Relaxed structures: Fd-3m MgIn2S4(100) on R-3m RbNdSe2(0001)

3 cells of MgIn2S4(100) on 10 of RbNdSe2(0001), with [011] along [1-100]; the film is strained by −1.1% and −4.9% in the plane and +4.0% along its normal. The learned potential PET-MAD placed the film on the substrate, for up to three pairs of terminations. DFT then relaxed up to 6 Å on each side of the interface, with the rest of the substrate held and the rest of the film rigid, and the same atoms of each slab alone.

The interface (42 In, 21 Mg, 30 Nd, 30 Rb, 84 S and 60 Se atoms), relaxed in r2SCAN+rVV10:
267
Lattice="-6.5158 -3.7619 0 10.8597 -18.8095 0 0 0 60.48" pbc="T T F"
Rb 6.488 -18.828 7.908
Rb 4.316 -15.066 7.908
Rb 2.144 -11.304 7.908
Rb -0.028 -7.542 7.908
Rb -2.2 -3.78 7.908
Se 6.513 -16.302 9.945
Se 4.341 -12.54 9.945
Se 2.169 -8.778 9.945
Se -0.003 -5.016 9.945
Se -2.175 -1.254 9.945
Se 4.339 -20.066 9.976
Se 2.167 -16.304 9.976
Se -0.005 -12.542 9.976
Se -2.177 -8.78 9.976
Se -4.349 -5.018 9.976
Nd 4.324 -17.566 11.621
Nd 8.702 -17.547 11.595
Nd 2.152 -13.804 11.621
Nd 6.53 -13.785 11.595
Nd -0.02 -10.042 11.621
Nd 4.358 -10.023 11.595
Nd -2.192 -6.28 11.621
Nd 2.187 -6.261 11.595
Nd -4.364 -2.518 11.621
Nd 0.015 -2.499 11.595
Se 6.516 -18.809 13.266
Se 4.344 -15.048 13.266
Se 8.688 -15.048 13.266
Se 2.172 -11.286 13.266
Se 6.516 -11.286 13.266
Se 0 -7.524 13.266
Se 4.344 -7.524 13.266
Se -2.172 -3.762 13.266
Se 2.172 -3.762 13.266
Se 0 0 13.266
Rb 4.344 -20.063 15.617
Rb 2.172 -16.302 15.617
Rb 6.516 -16.302 15.617
Rb 0 -12.54 15.617
Rb 4.344 -12.54 15.617
Rb -2.172 -8.778 15.617
Rb 2.172 -8.778 15.617
Rb -4.344 -5.016 15.617
Rb 0 -5.016 15.617
Rb -2.172 -1.254 15.617
Se 4.344 -17.555 17.968
Se 8.688 -17.555 17.968
Se 2.172 -13.794 17.968
Se 6.516 -13.794 17.968
Se 0 -10.032 17.968
Se 4.344 -10.032 17.968
Se -2.172 -6.27 17.968
Se 2.172 -6.27 17.968
Se -4.344 -2.508 17.968
Se 0 -2.508 17.968
Nd 6.516 -18.809 19.579
Nd 4.344 -15.048 19.579
Nd 8.688 -15.048 19.579
Nd 2.172 -11.286 19.579
Nd 6.516 -11.286 19.579
Nd 0 -7.524 19.579
Nd 4.344 -7.524 19.579
Nd -2.172 -3.762 19.579
Nd 2.172 -3.762 19.579
Nd 0 0 19.579
Se 4.344 -20.063 21.19
Se 2.172 -16.302 21.19
Se 6.516 -16.302 21.19
Se 0 -12.54 21.19
Se 4.344 -12.54 21.19
Se -2.172 -8.778 21.19
Se 2.172 -8.778 21.19
Se -4.344 -5.016 21.19
Se 0 -5.016 21.19
Se -2.172 -1.254 21.19
Rb 4.344 -17.555 23.541
Rb 8.688 -17.555 23.541
Rb 2.172 -13.794 23.541
Rb 6.516 -13.794 23.541
Rb 0 -10.032 23.541
Rb 4.344 -10.032 23.541
Rb -2.172 -6.27 23.541
Rb 2.172 -6.27 23.541
Rb -4.344 -2.508 23.541
Rb 0 -2.508 23.541
Se 10.845 -18.792 25.838
Se -2.154 -3.741 25.847
Se 6.501 -18.831 25.871
Se 4.404 -15.029 25.868
Se 8.65 -15.033 25.906
Se 2.085 -11.328 25.89
Se 6.512 -11.292 25.888
Se 4.303 -7.55 25.941
Se 0.043 -7.501 25.939
Se 2.174 -3.805 25.883
Nd 2.263 -16.255 27.413
Nd -4.377 -4.995 27.433
Nd 4.321 -20.098 27.536
Nd 6.543 -16.42 27.481
Nd 4.278 -12.499 27.458
Nd 2.149 -8.902 27.522
Nd -2.125 -8.736 27.461
Nd -0.076 -4.887 27.522
Nd -2.146 -1.252 27.544
Nd -0.087 -12.608 27.601
Se -2.183 -6.24 28.994
Se 4.338 -17.553 29.058
Se 8.668 -17.575 29.068
Se 2.223 -13.838 29.054
Se 6.543 -13.737 29.114
Se 4.261 -10.112 29.105
Se 2.16 -6.34 29.137
Se -4.339 -2.507 29.051
Se 0.056 -2.448 29.108
Se -0.104 -10.06 29.183
Rb 6.515 -18.738 31.303
Rb 1.965 -11.537 31.4
Rb -0.353 -7.532 31.423
Rb -3.836 -4.739 31.45
In 6.219 -13.043 31.523
In 3.038 -6.423 31.524
Rb 3.141 -15.897 31.658
S 0.04 -14.526 32.107
S -3.432 -7.916 32.236
S 3.931 -20.655 32.264
S 2.652 -8.599 32.492
S 6.134 -15.218 32.605
S -1.385 -2.561 32.636
In 10.067 -19.11 32.832
Mg 0.344 -14.013 34.413
Mg 4.047 -19.937 34.558
Mg -3.343 -7.711 34.569
In 2.272 -8.922 34.972
S -0.285 -8.314 35.041
S 6.721 -20.853 35.098
In 5.782 -15.203 35.073
S 3.176 -14.611 35.063
In -1.633 -2.923 35.15
S 1.504 -11.561 35.266
S 10.029 -19.074 35.398
S 5.067 -17.797 35.398
S 6.428 -12.694 35.351
S 2.899 -6.352 35.394
S -2.227 -5.438 35.429
S 8.244 -16.075 35.535
S 4.65 -9.743 35.529
S 0.883 -3.52 35.53
In 3.93 -12.248 35.692
In 0.379 -6.023 35.749
In 7.507 -18.535 35.754
Mg 5.351 -21.908 36.822
Mg 1.723 -15.632 36.791
Mg -1.767 -9.346 36.782
S 5.722 -15.356 37.901
S 2.115 -9.078 37.896
S -1.582 -2.862 37.914
In 4.965 -17.796 38.146
In 1.367 -11.528 38.081
In -2.297 -5.331 38.128
S 7.478 -18.416 38.236
In 8.235 -15.938 38.161
S 3.86 -12.155 38.203
In 4.618 -9.676 38.153
S 0.215 -5.891 38.241
In 0.971 -3.435 38.158
S 4.27 -20.295 38.276
S 2.492 -17.272 38.338
S 0.66 -14.017 38.272
S -1.1 -11.003 38.339
S -2.979 -7.797 38.276
S -4.781 -4.766 38.339
Mg 8.487 -20.097 39.615
Mg 4.867 -13.827 39.615
Mg 1.247 -7.557 39.615
S 4.994 -17.937 40.835
S 8.361 -15.98 40.842
S 1.375 -11.667 40.835
S 4.741 -9.71 40.842
S -2.245 -5.397 40.835
S 1.121 -3.44 40.842
In 4.327 -20.404 40.969
In 2.514 -17.273 40.973
In 0.707 -14.134 40.969
In -1.105 -11.003 40.973
In -2.913 -7.864 40.969
In -4.725 -4.733 40.973
S 6.804 -21.075 41.108
S 10.173 -19.111 41.1
S 3.184 -14.805 41.108
S 6.553 -12.841 41.1
S -0.436 -8.535 41.108
S 2.933 -6.571 41.1
Mg 6.677 -16.962 42.331
Mg 3.057 -10.692 42.331
Mg -0.563 -4.423 42.331
S 4.343 -20.451 43.644
S 2.496 -17.232 43.647
S 0.723 -14.181 43.644
S -1.124 -10.962 43.647
S -2.897 -7.911 43.644
S -4.744 -4.692 43.647
In 6.858 -21.037 43.774
In 10.116 -19.152 43.765
In 3.238 -14.767 43.774
In 6.497 -12.882 43.765
In -0.382 -8.497 43.774
In 2.877 -6.612 43.765
S 7.6 -18.571 43.896
S 5.755 -15.348 43.893
S 3.98 -12.301 43.896
S 2.135 -9.079 43.893
S 0.36 -6.031 43.896
S -1.485 -2.809 43.893
Mg 3.419 -18.843 45.212
Mg -0.201 -12.573 45.212
Mg -3.821 -6.303 45.212
S 6.969 -20.978 46.435
S 10.106 -19.126 46.404
S 3.349 -14.708 46.435
S 6.486 -12.856 46.404
S -0.271 -8.438 46.435
S 2.866 -6.586 46.404
S 5.16 -17.793 46.5
S 1.54 -11.524 46.5
S -2.08 -5.254 46.5
In 7.646 -18.47 46.6
In 5.853 -15.31 46.573
In 4.026 -12.2 46.6
In 2.233 -9.04 46.573
In 0.406 -5.93 46.6
In -1.386 -2.77 46.573
S 8.308 -15.977 46.852
S 4.688 -9.707 46.852
S 1.068 -3.437 46.852
Mg 1.734 -15.864 47.88
Mg -1.886 -9.594 47.88
Mg -5.506 -3.324 47.88
In 5.038 -17.855 48.996
In 1.418 -11.586 48.996
In -2.202 -5.316 48.996
S 7.483 -18.519 49.215
S 3.863 -12.249 49.215
S 0.243 -5.98 49.215
S 4.405 -20.355 49.311
S 5.807 -15.373 49.28
S 0.785 -14.086 49.311
S 2.187 -9.103 49.28
S -2.835 -7.816 49.311
S -1.432 -2.833 49.28
In 8.306 -15.976 49.65
In 4.687 -9.707 49.65
In 1.067 -3.437 49.65
S 2.734 -17.172 49.673
S -0.886 -10.902 49.673
S -4.506 -4.632 49.673
Mg 7.308 -20.804 50.342
Mg 3.688 -14.535 50.342
Mg 0.068 -8.265 50.342
In 4.349 -20.439 51.898
In 0.729 -14.169 51.898
In -2.89 -7.899 51.898
S 8.548 -16.381 52.113
S 4.928 -10.111 52.113
S 1.308 -3.841 52.113
S 6.557 -20.505 52.595
S 2.937 -14.235 52.595
S -0.683 -7.965 52.595

The strained slab of Fd-3m MgIn2S4(100) alone (42 In, 21 Mg and 84 S atoms), relaxed in r2SCAN+rVV10:
147
Lattice="-6.5158 -3.7619 0 10.8597 -18.8095 0 0 0 33.6" pbc="T T F"
S 3.894 -20.66 6.549
S 0.282 -14.392 6.55
S -3.343 -8.121 6.55
S 6.055 -15.099 6.987
S 2.438 -8.83 6.988
S -1.173 -2.561 6.988
In 10.152 -19.091 7.234
In 6.529 -12.821 7.234
In 2.909 -6.551 7.234
Mg 3.926 -19.819 8.764
Mg 0.312 -13.551 8.765
Mg -3.306 -7.281 8.765
In 5.699 -15.399 9.448
In 2.081 -9.128 9.449
In -1.535 -2.858 9.448
S 6.824 -20.869 9.503
S 3.199 -14.599 9.505
S -0.42 -8.329 9.504
S 10.076 -19.083 9.824
S 6.454 -12.816 9.824
S 2.835 -6.546 9.824
S 5.029 -17.872 9.884
S 8.203 -16.123 9.943
S 1.41 -11.601 9.885
S 4.586 -9.854 9.943
S -2.209 -5.33 9.884
S 0.968 -3.583 9.944
In 7.541 -18.588 10.177
In 3.921 -12.318 10.177
In 0.302 -6.048 10.178
Mg 5.381 -21.862 11.21
Mg 1.758 -15.594 11.211
Mg -1.861 -9.323 11.211
S 5.704 -15.385 12.356
S 2.085 -9.115 12.355
S -1.534 -2.845 12.355
In 4.95 -17.821 12.598
In 8.217 -15.952 12.582
In 1.33 -11.551 12.598
In 4.598 -9.682 12.582
In -2.289 -5.28 12.598
In 0.978 -3.412 12.582
S 4.25 -20.312 12.721
S 7.47 -18.432 12.667
S 0.63 -14.042 12.722
S 3.85 -12.162 12.668
S -2.989 -7.772 12.722
S 0.23 -5.892 12.668
S 2.464 -17.276 12.766
S -1.155 -11.006 12.766
S -4.775 -4.735 12.766
Mg 8.469 -20.114 14.054
Mg 4.849 -13.844 14.054
Mg 1.229 -7.574 14.054
S 4.976 -17.954 15.274
S 8.343 -15.997 15.281
S 1.357 -11.684 15.274
S 4.723 -9.727 15.281
S -2.263 -5.415 15.274
S 1.103 -3.458 15.281
In 4.309 -20.422 15.408
In 2.496 -17.29 15.411
In 0.689 -14.152 15.408
In -1.123 -11.02 15.411
In -2.931 -7.882 15.408
In -4.743 -4.75 15.411
S 6.786 -21.092 15.546
S 10.155 -19.128 15.538
S 3.166 -14.822 15.546
S 6.535 -12.858 15.538
S -0.454 -8.553 15.546
S 2.915 -6.588 15.538
Mg 6.659 -16.98 16.77
Mg 3.039 -10.71 16.77
Mg -0.581 -4.44 16.77
S 4.325 -20.468 18.083
S 2.478 -17.249 18.085
S 0.705 -14.198 18.083
S -1.142 -10.979 18.085
S -2.915 -7.929 18.083
S -4.762 -4.71 18.085
In 6.84 -21.054 18.212
In 10.098 -19.17 18.203
In 3.22 -14.785 18.212
In 6.479 -12.9 18.203
In -0.4 -8.515 18.212
In 2.859 -6.63 18.203
S 7.582 -18.589 18.334
S 5.737 -15.366 18.332
S 3.962 -12.319 18.334
S 2.117 -9.096 18.332
S 0.342 -6.049 18.334
S -1.503 -2.826 18.332
Mg 3.401 -18.86 19.65
Mg -0.219 -12.59 19.65
Mg -3.839 -6.32 19.65
S 10.088 -19.143 20.843
S 6.468 -12.873 20.843
S 2.848 -6.603 20.843
S 6.951 -20.995 20.873
S 5.142 -17.811 20.939
S 3.331 -14.726 20.873
S 1.522 -11.541 20.939
S -0.289 -8.456 20.873
S -2.098 -5.271 20.939
In 7.628 -18.487 21.038
In 5.835 -15.327 21.012
In 4.008 -12.217 21.038
In 2.216 -9.057 21.012
In 0.388 -5.947 21.038
In -1.404 -2.788 21.012
S 8.29 -15.994 21.29
S 4.67 -9.724 21.29
S 1.05 -3.455 21.29
Mg 1.716 -15.881 22.318
Mg -1.904 -9.611 22.318
Mg -5.524 -3.342 22.318
In 5.02 -17.873 23.434
In 1.4 -11.603 23.434
In -2.22 -5.333 23.434
S 4.387 -20.373 23.75
S 7.465 -18.537 23.654
S 5.789 -15.39 23.719
S 0.767 -14.103 23.75
S 3.845 -12.267 23.654
S 2.169 -9.12 23.719
S -2.853 -7.833 23.75
S 0.225 -5.997 23.654
S -1.45 -2.851 23.719
S 2.716 -17.189 24.112
In 8.289 -15.994 24.088
S -0.904 -10.92 24.112
In 4.669 -9.724 24.088
S -4.524 -4.65 24.112
In 1.049 -3.454 24.088
Mg 7.29 -20.822 24.78
Mg 3.67 -14.552 24.78
Mg 0.05 -8.282 24.78
In 4.331 -20.456 26.337
In 0.711 -14.187 26.337
In -2.908 -7.917 26.337
S 8.53 -16.398 26.551
S 4.91 -10.129 26.551
S 1.29 -3.859 26.551
S 6.539 -20.522 27.034
S 2.919 -14.253 27.034
S -0.701 -7.983 27.034
